Relaxed structures from a DFT study of one Cu atom on free-standing graphene with a divacancy whose 4 rim atoms each carry one H

They can include metastable forms and reference structures, such as a clean host or a free molecule. Learned potentials proposed many of the starting structures, and made any amorphous part.

A slab (C70CuH4, net moment 1 μB), relaxed in r2SCAN+rVV10:
75
Lattice="14.7285 0 0 -7.3642 12.7552 0 0 0 14" pbc="T T F"
H 6.174 12.711 5.783
H -6.753 11.887 6.209
H -0.273 1.102 6.404
C 7.958 10.863 6.541
C 5.437 12.311 6.459
C 6.732 10.201 6.629
C 5.471 10.904 6.619
C 11.628 0.337 6.698
C 11.678 1.772 6.816
C 10.447 2.475 6.94
C 6.736 8.816 6.9
C 4.269 10.237 6.896
C -5.548 10.261 6.88
C 3.048 12.39 6.893
C 9.195 0.351 6.996
C 9.211 1.769 6.986
C 12.906 2.485 7.03
C 7.972 8.129 6.991
C 9.195 8.843 7.004
C 3.049 10.969 6.955
C 6.748 0.357 7.137
C 7.987 2.477 7.087
C 7.985 3.893 7.118
C 10.441 3.89 7.061
C 9.211 4.597 7.102
C 9.207 6.013 7.12
C 7.978 6.716 7.093
C 10.43 6.728 7.145
C -4.305 8.145 7.116
C 5.511 8.126 7.052
C 4.28 8.832 7.061
C -3.085 8.862 7.143
C -3.098 10.288 7.138
C 1.826 10.271 7.101
C -4.326 10.996 7.096
C 0.599 10.984 7.127
C 0.606 12.4 7.085
C -0.544 1.819 7.16
C 6.759 1.774 7.157
C -1.84 3.893 7.214
C 6.759 4.602 7.185
C 11.662 4.603 7.153
C -3.071 6.022 7.195
C 6.753 6.014 7.153
C 5.523 6.723 7.179
C 3.059 8.144 7.206
C -1.857 8.155 7.215
C -0.627 8.863 7.229
C 1.829 8.857 7.203
C -0.631 10.28 7.181
C -1.859 10.991 7.173
C -1.846 12.408 7.17
C 4.299 0.367 7.25
C 4.311 1.784 7.332
C 5.538 2.486 7.26
C 5.533 3.901 7.268
C 4.31 4.617 7.343
C -0.622 6.029 7.345
C 4.299 6.028 7.294
C -1.851 6.737 7.254
C 3.069 6.737 7.317
C 0.602 8.154 7.276
C -4.303 12.421 7.296
C 3.1 2.512 7.439
C 3.087 3.923 7.438
C -0.617 4.615 7.37
C 1.842 6.039 7.409
C 0.607 6.741 7.363
C 1.88 1.811 7.532
C 0.647 2.534 7.488
C 0.627 3.929 7.501
C 1.857 4.633 7.49
C 1.914 0.419 7.567
H -6.356 12.656 7.854
Cu 13.622 0.192 8.217

A slab (C70CuH4, net moment 1 μB), relaxed in r2SCAN+rVV10:
75
Lattice="14.7285 0 0 -7.3642 12.7552 0 0 0 14" pbc="T T F"
H 13.669 0.151 5.24
H -6.749 11.948 5.267
C 7.955 10.905 5.536
C 5.417 12.365 5.517
C 6.729 10.253 5.577
C 5.468 10.98 5.572
C 11.637 0.35 5.846
C 6.72 8.848 5.788
C 4.257 10.269 5.783
C 5.493 8.145 5.876
C 7.95 8.15 5.888
C 4.262 8.856 5.872
C 9.175 8.861 5.933
C -5.563 10.281 5.861
C 3.037 10.987 5.879
C 3.038 12.402 5.927
C 9.181 0.359 6.034
C 6.729 6.027 6.018
C 9.183 6.027 6.046
C 5.498 6.736 5.988
C 7.954 6.731 5.982
C -4.325 8.158 6.022
C 3.04 8.156 5.975
C -3.103 8.875 6.034
C 1.81 8.868 5.995
C 1.807 10.281 5.968
C 0.583 10.992 6.037
C 6.729 0.364 6.124
C 9.19 1.774 6.061
C 11.657 1.769 6.088
C 7.964 2.484 6.104
C 10.432 2.477 6.09
C 7.96 3.903 6.099
C 10.419 3.902 6.12
C 6.733 4.61 6.095
C 9.189 4.609 6.09
C 11.64 4.618 6.131
C -3.093 6.036 6.094
C 1.816 6.04 6.147
C 4.271 6.032 6.072
C -1.869 6.749 6.099
C 0.586 6.748 6.12
C 3.044 6.742 6.062
C 10.408 6.741 6.053
C -1.875 8.167 6.061
C 0.582 8.164 6.056
C -0.644 8.872 6.059
C -3.112 10.299 6.073
C -0.647 10.288 6.07
C -4.34 11.012 6.096
C -1.874 10.998 6.114
C 0.588 12.409 6.064
C 6.734 1.78 6.15
C 5.505 2.491 6.225
C -1.861 3.917 6.23
C 5.504 3.906 6.168
C 4.275 4.618 6.173
C -0.639 6.044 6.159
C -1.864 12.413 6.158
C 4.281 0.364 6.296
C 4.28 1.787 6.343
C 12.877 2.496 6.327
C 3.051 3.92 6.287
C -0.635 4.627 6.261
C 1.821 4.631 6.269
C 3.053 2.509 6.422
C 0.596 3.932 6.364
C -4.311 12.408 6.393
C 0.589 2.529 6.606
C 1.843 1.817 6.664
C -0.641 1.878 6.672
C 1.912 0.402 6.868
H 14.061 0.847 6.977
H -6.384 12.623 6.963
Cu 2.431 0.415 8.76

A slab (C70CuH4), relaxed in r2SCAN+rVV10:
75
Lattice="14.7285 0 0 -7.3642 12.7552 0 0 0 14" pbc="T T F"
H 8.133 11.336 5.387
H 5.748 12.713 5.387
C 7.948 10.999 6.424
C 5.55 12.384 6.425
C 6.695 10.212 6.52
C 5.494 10.905 6.52
C 6.728 8.825 6.691
C 4.277 10.24 6.691
C 5.505 8.122 6.798
C 7.972 8.141 6.817
C 4.28 8.83 6.798
C 3.063 10.975 6.818
C 11.692 0.352 6.882
C 5.52 6.718 6.943
C 7.979 6.737 6.934
C 3.056 8.141 6.941
C 9.194 8.885 6.913
C -5.543 10.302 6.88
C 1.844 10.28 6.934
C 3.097 12.406 6.916
Cu 0.014 0.025 7.02
C 9.223 0.354 7.049
C 6.75 6.019 6.976
C 9.211 6.025 7.03
C -4.307 8.166 7.045
C 1.836 8.856 6.973
C 0.611 10.99 7.031
C 6.751 0.358 7.128
C 6.758 1.773 7.149
C 9.223 1.769 7.089
C 11.693 1.751 7.126
C 7.987 2.48 7.11
C 10.453 2.472 7.122
C 7.987 3.895 7.091
C 10.446 3.892 7.132
C 6.754 4.607 7.076
C 9.214 4.605 7.084
C -3.067 6.026 7.124
C 4.296 6.023 7.056
C -1.845 6.739 7.143
C 3.067 6.733 7.055
C 10.429 6.741 7.063
C -1.847 8.158 7.104
C 0.611 8.154 7.072
C -3.081 8.873 7.084
C -0.622 8.865 7.086
C -3.088 10.29 7.119
C -0.62 10.283 7.082
C -4.332 11.003 7.124
C -1.854 10.993 7.13
C 0.622 12.403 7.067
C 5.527 2.484 7.222
C 5.531 3.905 7.166
C 4.306 4.619 7.18
C 11.668 4.605 7.152
C -0.614 6.029 7.217
C 1.845 6.039 7.177
C 0.615 6.743 7.161
C -1.847 12.409 7.154
C 4.282 0.363 7.269
C 4.306 1.787 7.339
C 12.912 2.475 7.338
C -1.829 3.891 7.267
C 3.083 3.931 7.332
C -0.607 4.624 7.335
C 1.861 4.636 7.33
C -4.314 12.42 7.339
C 3.087 2.519 7.464
C 0.637 3.934 7.462
C 1.855 0.393 7.72
C -0.589 1.804 7.719
C 1.883 1.849 7.691
C 0.658 2.556 7.69
H 13.994 1.172 8.612
H -5.983 12.706 8.613

A slab (C70CuH4, net moment 1 μB), relaxed in r2SCAN+rVV10:
75
Lattice="14.7285 0 0 -7.3642 12.7552 0 0 0 14" pbc="T T F"
H 13.694 0.144 5.622
H -6.712 11.927 5.664
C 7.995 10.888 5.942
C 5.452 12.358 5.932
C 6.772 10.241 6.009
C 5.514 10.979 6.019
C 6.763 8.836 6.237
C 11.673 0.344 6.28
C 7.993 8.137 6.322
C -5.52 10.267 6.274
C 4.304 10.274 6.317
C 7.995 6.72 6.422
C 5.542 8.129 6.353
C 4.306 8.843 6.411
C 9.218 8.847 6.357
C 1.843 10.273 6.445
C 3.068 10.985 6.359
C 3.073 12.398 6.374
C 9.216 0.353 6.472
C 9.228 1.766 6.492
C 11.695 1.759 6.522
C 8.002 2.476 6.529
C 10.469 2.467 6.526
C 7.999 3.893 6.528
C 6.773 4.6 6.531
C 9.23 4.598 6.524
C -3.054 6.025 6.549
C 4.31 6.022 6.549
C 6.771 6.015 6.464
C 9.224 6.015 6.484
C 5.54 6.723 6.454
C 10.448 6.729 6.498
C -4.284 8.146 6.463
C 3.073 8.142 6.478
C -1.837 8.156 6.529
C 0.618 8.154 6.542
C -3.065 8.863 6.489
C -0.608 8.862 6.534
C 1.846 8.858 6.487
C -3.079 10.288 6.525
C -0.612 10.28 6.532
C -4.304 10.996 6.523
C 0.618 10.985 6.497
C 0.623 12.401 6.508
C 6.765 0.356 6.555
C 6.771 1.772 6.57
C 5.546 2.484 6.636
C 5.544 3.896 6.603
C 10.458 3.892 6.56
C 4.314 4.608 6.63
C 11.679 4.607 6.582
C -0.601 6.033 6.637
C 1.854 6.026 6.631
C -1.83 6.738 6.568
C 0.623 6.737 6.607
C 3.082 6.729 6.551
C -1.838 10.991 6.564
C -1.829 12.405 6.587
C 4.315 0.362 6.69
C 4.317 1.778 6.733
C -1.823 3.906 6.686
C 3.092 3.907 6.737
C -0.597 4.615 6.73
C 1.859 4.618 6.737
C 3.097 2.495 6.829
C 12.915 2.486 6.767
C 0.632 3.917 6.828
C -4.284 12.414 6.772
C 1.886 1.784 7.049
C 0.623 2.512 7.047
C 1.936 0.399 7.107
C -0.602 1.863 7.099
H 14.101 0.823 7.376
H -6.315 12.614 7.391
Cu 4.512 9.74 8.378

A slab (C70CuH4, net moment 1 μB), relaxed in r2SCAN+rVV10:
75
Lattice="14.7285 0 0 -7.3642 12.7552 0 0 0 14" pbc="T T F"
H 13.702 0.153 5.827
H -6.718 11.966 5.973
C 5.483 10.979 6.14
C 5.448 12.37 6.106
C 6.743 10.247 6.187
C 6.746 8.837 6.346
C 4.275 10.267 6.346
C 7.971 10.937 6.293
C 11.669 0.355 6.433
C 5.519 8.14 6.428
C 4.288 8.855 6.439
C 5.529 6.735 6.546
C 7.99 6.735 6.541
C 7.985 8.151 6.458
C 9.213 8.865 6.535
C -5.52 10.286 6.538
C 3.061 10.99 6.456
C 3.069 12.407 6.507
C 9.214 0.364 6.615
C 9.227 1.779 6.636
C 6.77 4.616 6.65
C 6.764 6.03 6.571
C 9.22 6.03 6.613
C 10.443 6.744 6.64
C -4.29 8.162 6.627
C 3.068 8.158 6.565
C 1.839 8.872 6.599
C 1.834 10.285 6.562
C 0.612 10.998 6.64
C 6.762 0.371 6.712
C 6.77 1.788 6.717
C 11.694 1.773 6.678
C 8 2.491 6.668
C 10.469 2.481 6.67
C 5.541 3.913 6.73
C 7.996 3.908 6.656
C 10.456 3.907 6.7
C 9.227 4.613 6.655
C 11.676 4.622 6.728
C -3.059 6.04 6.696
C 4.303 6.036 6.651
C 3.076 6.745 6.659
C -1.835 6.754 6.722
C 0.618 6.753 6.748
C -1.842 8.172 6.694
C 0.612 8.169 6.679
C -3.071 8.88 6.672
C -0.614 8.878 6.691
C -3.082 10.304 6.73
C -0.618 10.296 6.693
C -1.842 11.007 6.745
C 0.62 12.415 6.654
C 5.546 2.501 6.783
C -1.825 3.921 6.841
C 4.311 4.625 6.753
C -0.606 6.05 6.787
C 1.849 6.045 6.764
C -4.308 11.013 6.767
C -1.831 12.422 6.763
C 4.315 0.382 6.879
C 4.318 1.799 6.901
C 12.914 2.5 6.927
C 3.09 3.929 6.882
C -0.601 4.633 6.886
C 1.857 4.638 6.886
C 3.1 2.52 6.997
C 0.631 3.938 6.991
C -4.281 12.438 6.999
C 1.893 1.819 7.24
C 0.625 2.538 7.223
C 1.949 0.436 7.33
C -0.599 1.883 7.265
H 14.107 0.845 7.559
H -6.301 12.673 7.667
Cu 7.049 11.024 8.173

A slab (C70CuH4, net moment 1 μB), relaxed in r2SCAN+rVV10:
75
Lattice="14.7285 0 0 -7.3642 12.7552 0 0 0 14" pbc="T T F"
Cu 1.385 1.109 5.817
H -6.763 11.874 6.339
H 13.69 0.115 6.464
C 7.959 10.848 6.677
C 5.435 12.333 6.749
C 6.734 10.207 6.77
C 5.478 10.945 6.79
C 6.731 8.811 7.011
C -5.549 10.244 7.005
C 4.268 10.24 7.019
C 11.656 0.321 7.085
C 5.506 8.114 7.128
C 7.964 8.116 7.106
C 4.275 8.828 7.125
C 9.19 8.827 7.125
C 3.051 10.96 7.121
C 7.97 6.702 7.223
C -4.31 8.13 7.24
C 3.053 8.132 7.247
C 1.821 10.256 7.219
C -4.329 10.979 7.233
C 3.055 12.376 7.166
C 9.199 0.333 7.275
C 9.208 1.747 7.305
C 11.675 1.741 7.335
C 10.45 2.449 7.339
C 7.981 2.458 7.347
C 7.977 3.876 7.347
C 9.207 4.581 7.338
C 6.745 6 7.277
C 9.2 5.998 7.289
C 5.514 6.709 7.256
C 10.423 6.713 7.294
C -1.862 8.142 7.312
C 0.595 8.141 7.329
C -3.09 8.847 7.256
C -0.632 8.848 7.313
C 1.823 8.844 7.261
C -3.102 10.272 7.268
C -0.635 10.265 7.306
C -1.863 10.975 7.324
C 0.596 10.968 7.279
C 0.603 12.384 7.303
C 6.745 0.339 7.356
C 6.751 1.755 7.384
C 5.523 3.882 7.431
C 10.436 3.875 7.373
C 6.751 4.585 7.354
C 11.655 4.593 7.397
C -3.078 6.011 7.355
C 1.832 6.02 7.447
C 4.287 6.011 7.359
C -1.856 6.726 7.369
C 0.599 6.727 7.413
C 3.06 6.72 7.352
C -1.851 12.39 7.368
C 4.292 0.344 7.46
C 4.296 1.764 7.539
C 5.525 2.468 7.457
C -1.847 3.895 7.508
C 4.295 4.599 7.46
C -0.626 6.025 7.45
C -4.305 12.393 7.46
C 12.89 2.473 7.583
C 3.073 3.905 7.578
C -0.623 4.61 7.559
C 1.838 4.615 7.572
C 1.877 0.385 7.707
C 3.083 2.494 7.655
C 0.609 3.92 7.667
C 1.86 1.793 7.815
C -0.625 1.854 7.91
C 0.597 2.518 7.871
H -6.357 12.591 8.031
H 14.085 0.813 8.183

A slab (C70CuH4, net moment 1 μB), relaxed in r2SCAN+rVV10:
75
Lattice="14.7285 0 0 -7.3642 12.7552 0 0 0 14" pbc="T T F"
H 13.687 0.144 5.969
H -6.729 11.936 5.994
C 6.732 10.216 6.209
C 5.468 10.945 6.201
C 7.954 10.91 6.322
C 5.454 12.35 6.294
C 6.729 8.811 6.387
C 4.252 10.241 6.382
C 5.5 8.117 6.463
C 7.966 8.129 6.524
C 4.266 8.829 6.463
C 3.043 10.971 6.517
C 11.652 0.338 6.579
C 6.744 6.009 6.639
C 5.51 6.713 6.596
C 7.971 6.714 6.617
C 3.046 8.136 6.599
C 9.19 8.847 6.618
C 1.819 8.853 6.645
C -5.547 10.269 6.607
C 1.816 10.267 6.619
C 3.053 12.39 6.601
C 9.197 0.346 6.708
C 9.209 1.76 6.744
C 6.75 4.596 6.731
C 4.283 6.016 6.704
C 9.2 6.011 6.707
C 3.055 6.725 6.706
C 10.422 6.727 6.738
C -4.312 8.146 6.722
C 0.592 8.152 6.741
C 0.593 10.981 6.712
C 0.601 12.397 6.737
C 6.743 0.353 6.802
C 6.751 1.77 6.81
C 11.677 1.754 6.814
C 7.982 2.472 6.767
C 10.449 2.462 6.79
C 5.522 3.894 6.81
C 7.978 3.888 6.751
C 10.436 3.888 6.81
C 4.292 4.606 6.823
C 9.207 4.594 6.754
C 11.655 4.606 6.837
C -3.079 6.024 6.798
C 1.83 6.028 6.826
C -1.856 6.739 6.815
C 0.598 6.737 6.815
C -1.864 8.156 6.782
C -3.093 8.864 6.764
C -0.634 8.861 6.766
C -3.105 10.288 6.816
C -0.638 10.279 6.77
C -4.332 10.997 6.843
C -1.864 10.989 6.831
C 5.527 2.483 6.871
C -0.626 6.035 6.872
C -1.851 12.404 6.852
C 4.295 0.364 6.967
C 4.298 1.781 6.989
C 12.896 2.489 7.049
C -1.845 3.908 6.95
C 3.072 3.913 6.961
C -0.62 4.62 6.981
C 1.84 4.624 6.961
C 3.081 2.504 7.085
C 0.614 3.927 7.08
C -4.304 12.421 7.075
C 1.873 1.804 7.324
C 0.611 2.531 7.317
C 1.924 0.42 7.397
C -0.613 1.881 7.375
H 14.103 0.845 7.681
H -6.33 12.648 7.71
Cu 6.577 11.379 8.031

A slab (C70CuH4, net moment 1 μB), relaxed in r2SCAN+rVV10:
75
Lattice="14.7285 0 0 -7.3642 12.7552 0 0 0 14" pbc="T T F"
H 5.106 12.353 5.386
Cu -0.416 0.843 6.379
C 5.439 12.393 6.442
H -6.682 11.902 6.634
C 8.025 10.866 6.94
C 5.546 10.954 6.86
C 6.776 10.236 6.979
C 11.672 0.368 7.146
C 4.337 10.267 7.109
C 6.772 8.831 7.242
C 3.093 10.983 7.175
C 3.091 12.412 7.247
C 5.549 8.133 7.325
C 4.326 8.852 7.282
C -5.503 10.256 7.299
C 1.876 10.277 7.32
C 9.233 0.351 7.445
C 3.099 8.148 7.386
C 8.002 8.133 7.362
C 9.233 8.836 7.398
C 1.871 8.856 7.383
C 0.641 10.982 7.423
C 6.781 0.35 7.549
C 11.693 1.737 7.517
C 9.235 1.763 7.524
C 4.324 6.019 7.519
C 6.778 6.014 7.497
C 9.234 6.011 7.532
C -1.813 6.73 7.548
C 0.643 6.733 7.545
C 3.099 6.731 7.492
C 5.551 6.721 7.452
C 8.005 6.718 7.467
C 10.46 6.721 7.53
C -4.27 8.138 7.493
C -1.816 8.148 7.506
C 0.643 8.15 7.468
C -3.046 8.855 7.493
C -0.587 8.855 7.48
C -3.056 10.278 7.525
C -0.588 10.275 7.483
C -4.283 10.985 7.535
C -1.816 10.983 7.545
C 0.641 12.396 7.474
C 6.782 1.768 7.585
C 5.559 2.478 7.643
C 8.007 2.474 7.566
C 10.465 2.459 7.575
C 5.555 3.893 7.613
C 8.007 3.888 7.578
C 10.463 3.883 7.606
C 4.326 4.605 7.611
C 6.781 4.598 7.567
C 9.237 4.593 7.578
C 11.685 4.601 7.59
C -3.041 6.015 7.557
C -0.584 6.025 7.596
C 1.872 6.024 7.569
C -1.81 12.398 7.578
C 4.332 0.354 7.685
C 4.332 1.77 7.724
C -1.814 3.895 7.667
C 3.104 3.902 7.7
C -0.582 4.608 7.691
C 1.874 4.612 7.678
C 3.112 2.489 7.803
C 12.909 2.487 7.758
C 0.646 3.905 7.766
C -4.265 12.404 7.768
C 1.904 1.777 8.016
C 0.641 2.499 7.996
C 1.952 0.389 8.088
C -0.604 1.831 8.098
H -6.301 12.607 8.372
H 14.054 0.877 8.614
